Relaxed crystal structures

NiP4 (I41/a), relaxed in r2SCAN:
{"group": "I4_1/a", "origin": 1, "cell": {"a": 8.012, "c": 5.068}, "sites": [["Ni", "4a", 0, 0, 0], ["P", "16f", 0.1866, 0.9017, 0.2511]]}

NiP8 (I-4), relaxed in r2SCAN:
{"group": "I-4", "cell": {"a": 7.896, "c": 5.043}, "sites": [["Ni", "2a", 0, 0, 0], ["P", "8g", 0.1897, 0.8999, 0.2578], ["P", "8g", 0.0993, 0.6785, 0.4945]]}

NiP8 (P1), relaxed in r2SCAN:
{"group": "P1", "cell": {"a": 5.568, "b": 5.574, "c": 5.752, "alpha": 75.2, "beta": 87.35, "gamma": 107.66}, "sites": [["Ni", "1a", 0.58, 0.225, 0.39], ["P", "1a", 0.9345, 0.986, 0.1829], ["P", "1a", 0.411, 0.5, 0.1946], ["P", "1a", 0.9786, 0.3896, 0.1898], ["P", "1a", 0.5298, 0.9359, 0.1775], ["P", "1a", 0.0643, 0.0205, 0.8], ["P", "1a", 0.5509, 0.5449, 0.8001], ["P", "1a", -0.0351, 0.6072, 0.8003], ["P", "1a", 0.4788, 0.1371, 0.7844]]}

NiP4 (P21), relaxed in r2SCAN:
{"group": "P2_1", "cell": {"a": 4.037, "b": 5.392, "c": 7.548, "beta": 89.86}, "sites": [["Ni", "2a", 0.1058, 0.03, 0.8103], ["P", "2a", 0.1994, 0.3617, 0.974], ["P", "2a", 0.7113, 0.6776, 0.6011], ["P", "2a", 0.5921, 0.2074, 0.151], ["P", "2a", 0.4003, 0.5802, 0.3594]]}

KNiP3 (I-4m2), relaxed in PBEsol:
{"group": "I-4m2", "cell": {"a": 3.832, "c": 13.091}, "sites": [["K", "2a", 0, 0, 0], ["Ni", "2c", 0, 0.5, 0.25], ["P", "2d", 0, 0.5, 0.75], ["P", "4e", 0, 0, 0.3456]]}

NiP4 (Pc), relaxed in r2SCAN:
{"group": "Pc", "cell": {"a": 5.71, "b": 5.48, "c": 5.58, "beta": 111.77}, "sites": [["Ni", "2a", 0, 0.2496, 0], ["P", "2a", 0.0588, 0.1293, 0.6513], ["P", "2a", 0.4688, 0.2563, 0.7756], ["P", "2a", 0.4767, 0.3421, 0.1712], ["P", "2a", 0.9067, 0.3857, 0.3263]]}
